Relaxed surfaces of PbBiFeTiO6 (R3)

Miller indices refer to the conventional cell with roughly a = 5.6 Å, c = 13.9 Å. A slab's termination, or an adsorbate's site, needn't be the most stable one. Unless it was free, the lattice is the bulk crystal's, which may come from another functional.

A (01-12) slab (6 Bi, 6 Fe, 36 O, 6 Pb and 6 Ti atoms), relaxed in r2SCAN+U with the first 20 atoms held:
60
Lattice="5.6678 0 0 0 11.2208 0 0 0 24.846" pbc="T T F"
O 2.024 1.534 11.337
O 2.024 7.145 11.337
Ti 3.075 0 11.351
O 4.848 1.213 11.441
Fe 0.334 2.805 11.416
Ti 3.075 5.61 11.351
O 4.848 6.824 11.441
Fe 0.334 8.416 11.416
O 4.643 4.19 11.736
O 1.769 4.333 11.702
O 4.643 9.8 11.736
O 1.769 9.944 11.702
Bi 5.624 0 13.127
Bi 5.624 5.61 13.127
Pb 3.012 2.805 13.281
Pb 3.012 8.416 13.281
O 3.442 0.207 13.46
O 0.511 2.548 13.509
O 3.442 5.817 13.46
O 0.511 8.159 13.509
O 4.739 4.235 7.346
O 4.739 9.845 7.346
O 1.959 3.938 7.414
O 1.959 9.548 7.414
O 4.544 1.505 7.625
Ti 0.23 2.88 7.612
Fe 3.159 5.479 7.569
O 4.544 7.115 7.625
Ti 0.23 8.491 7.612
Fe 3.159 11.09 7.569
O 1.792 1.294 7.664
O 1.792 6.904 7.664
Bi 2.961 2.625 8.916
Bi 2.961 8.235 8.916
O 0.427 2.947 9.408
O 0.427 8.558 9.408
Pb 0.165 0.046 9.494
O 3.348 5.392 9.468
Pb 0.165 5.656 9.494
O 3.348 11.002 9.468
O 5.119 4.54 15.21
O 5.119 10.15 15.21
O 2.231 3.882 15.279
O 2.231 9.493 15.279
Fe 3.127 0.06 15.45
Ti 0.287 2.816 15.406
Fe 3.127 5.67 15.45
Ti 0.286 8.426 15.406
O 1.647 1.277 15.718
O 4.46 1.741 15.702
O 1.647 6.888 15.718
O 4.46 7.351 15.702
Bi 2.819 2.983 17.142
Bi 2.819 8.593 17.142
O 0.647 3.263 17.293
O 3.414 5.094 17.309
Pb 0.06 5.545 17.298
O 0.647 8.873 17.293
O 3.414 10.704 17.309
Pb 0.06 11.156 17.298

A (01-15) slab (6 Bi, 6 Fe, 36 O, 6 Pb and 6 Ti atoms), relaxed in r2SCAN+U with the first 25 atoms held:
60
Lattice="5.6104 0 0 2.8052 9.3385 0 0 0 29.2012" pbc="T T F"
Bi 5.61 5.168 11.608
O 1.592 0.973 12.172
O 3.062 5.507 12.19
O 4.226 0.662 12.35
Fe 5.61 2.026 12.641
Pb 2.805 7.865 13.052
O 1.271 3.588 13.292
O 5.403 8.178 13.397
O 4.082 3.202 13.513
Ti 2.805 4.533 13.753
Bi 2.805 0.955 14.028
O 5.867 1.293 14.61
O 7.202 6.098 14.592
O 4.226 5.787 14.77
Fe 5.61 7.152 15.061
Pb 5.61 3.652 15.471
O 6.881 8.714 15.711
O 2.598 3.965 15.817
O 4.082 8.328 15.933
Ti 5.61 0.319 16.173
Bi 2.805 6.08 16.447
O 4.397 1.885 17.011
O 5.867 6.419 17.03
O 1.42 1.574 17.19
Fe 2.805 2.939 17.481
O 5.907 4.543 7.394
O 4.549 9.193 7.548
Pb 5.761 6.65 8.042
Fe 2.766 1.29 8.118
O 4.243 2.399 8.265
O 2.462 7.187 8.529
O 1.39 2.32 8.85
Ti 5.577 3.571 8.793
Bi 3.069 9.15 9.076
O 4.438 5.203 9.713
O 3.158 0.401 9.821
O 7.033 4.888 9.974
Fe 2.805 6.207 10.162
O 4.057 7.909 10.711
Pb 2.743 2.838 10.754
O 5.394 3.07 11.022
O 6.887 7.413 11.125
Ti 5.683 8.777 11.325
Pb 5.606 8.724 17.842
O 4.06 4.487 18.125
O 8.16 9.101 18.222
O 1.233 4.035 18.298
Ti 5.614 5.331 18.63
Bi 5.639 1.948 18.836
O 3.086 2.183 19.418
O 4.326 7.126 19.64
O 7.093 6.644 19.724
Fe 2.74 8.244 19.891
O 5.322 4.822 20.527
O 1.084 0.351 20.61
Pb 3.014 4.231 20.636
Ti 2.754 1.082 20.912
O 6.762 8.967 20.926
Bi 5.668 6.892 21.233
O 2.858 2.342 22.092

A (2-1-13) slab (6 Bi, 6 Fe, 36 O, 6 Pb and 6 Ti atoms), relaxed in r2SCAN+U with the first 25 atoms held:
60
Lattice="5.6678 0 0 2.7768 9.3123 0 0 0 29.1179" pbc="T T F"
Fe 5.887 1.625 11.759
O 4.529 0.236 12.063
O 1.655 0.121 12.154
O 3.174 5.203 12.159
Pb 5.674 5.068 12.475
Ti 5.737 8.43 13.018
O 7.51 7.295 13.456
O 6.104 2.269 13.603
O 4.686 7.049 13.688
Bi 2.619 2.599 13.816
Fe 2.996 5.867 14.161
O 1.638 4.479 14.465
O 3.174 0.133 14.562
O 4.432 4.363 14.556
Pb 2.783 9.31 14.877
Ti 5.737 3.359 15.42
O 1.843 2.224 15.859
O 3.213 6.512 16.005
O 4.686 1.979 16.09
Bi 5.396 6.841 16.218
Fe 2.996 0.797 16.563
O 4.414 8.721 16.867
O 5.95 4.375 16.964
O 7.209 8.606 16.958
Pb 2.783 4.24 17.279
O 5.674 1.359 7.266
Pb 3.09 5.457 7.686
Ti 3.065 9.241 8.288
O 7.487 7.903 8.36
O 5.148 5.475 8.524
O 4.675 8.357 8.52
O 3.456 3.328 8.745
Bi 5.571 3.085 8.777
Fe 5.961 7.044 9.086
O 2.176 5.464 9.703
O 5.931 0.937 9.844
Pb 2.964 0.739 10.199
Ti 3.012 4.064 10.622
O 4.739 3.149 10.985
O 6.118 7.413 11.006
O 1.835 2.817 11.161
Bi 2.629 7.532 11.454
Ti 2.892 7.648 17.863
O 4.69 6.54 18.228
O 3.145 1.42 18.353
O 1.917 6.22 18.499
Bi 5.354 2.025 18.712
Fe 5.783 5.152 19.141
O 1.433 3.574 19.307
O 4.278 3.798 19.298
O 3.075 8.655 19.408
Pb 5.613 8.837 19.737
Ti 2.754 2.777 20.47
O 4.441 1.49 20.662
O 6.111 5.987 20.781
O 1.689 1.213 20.934
Bi 2.492 6.155 20.998
Fe 0.08 0.236 21.229
O 2.684 3.944 21.717
O 8 8.04 22.051

A (10-14) slab (8 Bi, 8 Fe, 48 O, 8 Pb and 8 Ti atoms), relaxed in r2SCAN+U with the first 32 atoms held:
80
Lattice="9.7508 0 0 -3.2945 9.1773 0 0 0 25.9953" pbc="T T F"
Bi 6.431 2.336 11.145
Bi -0.092 6.924 11.145
Pb 3.298 4.539 11.364
Pb -3.224 9.128 11.364
Fe 3.422 1.022 11.547
Ti 0.107 3.355 11.455
Fe 6.65 5.611 11.547
Ti 3.335 7.943 11.455
O 5.284 0.027 11.694
O -1.239 4.616 11.694
O 1.716 1.969 11.792
O 4.945 6.558 11.792
O 6.022 4.185 12.978
O 1.257 4.282 13.017
O -0.501 8.773 12.978
O 4.485 8.871 13.017
O 4.109 2.093 13.238
O -0.497 2.296 13.226
O 7.337 6.682 13.238
O 2.731 6.885 13.226
Bi 1.589 2.312 13.979
Bi 4.817 6.901 13.979
Pb -1.544 4.516 14.198
Pb 1.684 9.105 14.198
Ti 5.015 3.331 14.288
Ti -1.507 7.92 14.288
Fe 8.331 0.999 14.38
Fe 1.808 5.588 14.38
O 0.441 0.004 14.528
O 3.669 4.592 14.528
O 6.625 1.946 14.625
O 0.102 6.534 14.625
O 4.812 2.961 7.235
O -1.711 7.55 7.236
O 7.827 0.278 7.272
Pb 5.55 0.635 7.329
O 1.305 4.866 7.272
Pb -0.971 5.224 7.326
O -0.449 2.854 7.8
O 2.778 7.442 7.8
Bi 1.595 3.001 8.164
Bi 4.823 7.589 8.162
Fe 8.464 1.46 8.689
Fe 1.941 6.048 8.69
O 0.343 0.223 8.942
Ti 4.902 3.508 8.866
O 3.572 4.813 8.943
Ti -1.621 8.097 8.866
O 6.538 1.909 9.007
O 0.015 6.498 9.006
O 1.139 3.987 10.032
O 4.368 8.573 10.032
O 6.176 4.322 10.129
O -0.345 8.91 10.129
O 4.235 2.363 10.274
O -2.287 6.951 10.276
O 8.785 2.084 10.57
O 2.263 6.673 10.57
O 4.319 8.734 15.637
O 1.235 4.098 15.653
O 6.188 4.33 15.703
O -0.423 8.889 15.713
O 8.99 2.079 16.087
O 2.463 6.634 16.057
O 4.389 2.327 16.254
O -2.181 6.778 16.422
Bi 6.488 2.421 16.915
Ti 3.399 7.892 16.911
Ti 0.392 3.165 16.959
Bi -0.072 6.694 16.999
Fe 3.496 0.692 17.219
Pb 3.419 4.178 17.248
Fe 6.179 5.61 17.189
Pb -2.743 8.979 17.312
O 5.418 0.007 17.455
O 1.857 2.068 17.539
O 4.81 6.857 17.619
O -0.488 4.503 17.768
O 5.706 4.13 18.202
O -0.689 8.545 18.253
